Relaxed structures from a DFT study of these cases:
- bulk tetragonal (P4mm) BaTiO3; at -0.6% biaxial strain in its (001) plane
- bulk cubic perovskite SrRuO3; stress-free
- a shorted capacitor of tetragonal (P4mm) BaTiO3 (001) between SrO-ended SrRuO3(001) electrodes; 17 cation planes thick, ending in TiO2, at -0.6% biaxial strain, cubic perovskite SrRuO3 strained to fit the film, abrupt single-domain model

They can include metastable forms, forms that only their symmetry keeps from distorting, and reference structures, such as a clean host or a free molecule. Many lattices were held, and may come from another functional. Learned potentials proposed many of the starting structures, and made any amorphous part.

The film's bulk crystal (BaTiO3), relaxed in r2SCAN+rVV10 with the lattice of its (001) plane held:
{"group": "P4mm", "cell": {"a": 3.941, "c": 4.094}, "sites": [["Ba", "1a", 0, 0, 0.0015], ["O", "1b", 0.5, 0.5, 0.9667], ["O", "2c", 0, 0.5, 0.4812], ["Ti", "1b", 0.5, 0.5, 0.5194]]}

A periodic stack of film and electrode (8 Ba, 36 O, 3 Ru, 4 Sr and 9 Ti atoms), relaxed in r2SCAN+rVV10 with its third lattice vector free:
60
Lattice="3.9414 0 0 0 3.9414 0 0 0 48.0681" pbc="T T T"
Ba 0 0 0.041
O 1.971 0 2.013
O 0 1.971 2.013
Ti 1.971 1.971 2.115
O 1.971 1.971 3.994
Ba 0 0 4.081
O 1.971 0 6.063
O 0 1.971 6.063
Ti 1.971 1.971 6.168
O 1.971 1.971 8.046
Ba 0 0 8.13
O 1.971 0 10.112
O 0 1.971 10.112
Ti 1.971 1.971 10.217
O 1.971 1.971 12.094
Ba 0 0 12.178
O 1.971 0 14.162
O 0 1.971 14.162
Ti 1.971 1.971 14.267
O 1.971 1.971 16.145
Ba 0 0 16.229
O 1.971 0 18.214
O 0 1.971 18.214
Ti 1.971 1.971 18.32
O 1.971 1.971 20.197
Ba 0 0 20.281
O 1.971 0 22.266
O 0 1.971 22.266
Ti 1.971 1.971 22.372
O 1.971 1.971 24.25
Ba 0 0 24.335
O 1.971 0 26.32
O 0 1.971 26.32
Ti 1.971 1.971 26.425
O 1.971 1.971 28.303
Ba 0 0 28.394
O 1.971 0 30.387
O 0 1.971 30.387
Ti 1.971 1.971 30.456
O 1.971 1.971 32.292
Sr 0 0 32.383
O 1.971 0 34.249
O 0 1.971 34.249
Ru 1.971 1.971 34.296
Sr 0 0 36.291
O 1.971 1.971 36.259
O 1.971 0 38.216
O 0 1.971 38.216
Ru 1.971 1.971 38.234
Sr 0 0 40.217
O 1.971 1.971 40.18
O 1.971 0 42.14
O 0 1.971 42.14
Ru 1.971 1.971 42.184
O 1.971 1.971 44.117
Sr 0 0 44.195
O 1.971 0 46.013
O 0 1.971 46.013
Ti 1.971 1.971 46.124
O 1.971 1.971 48.02
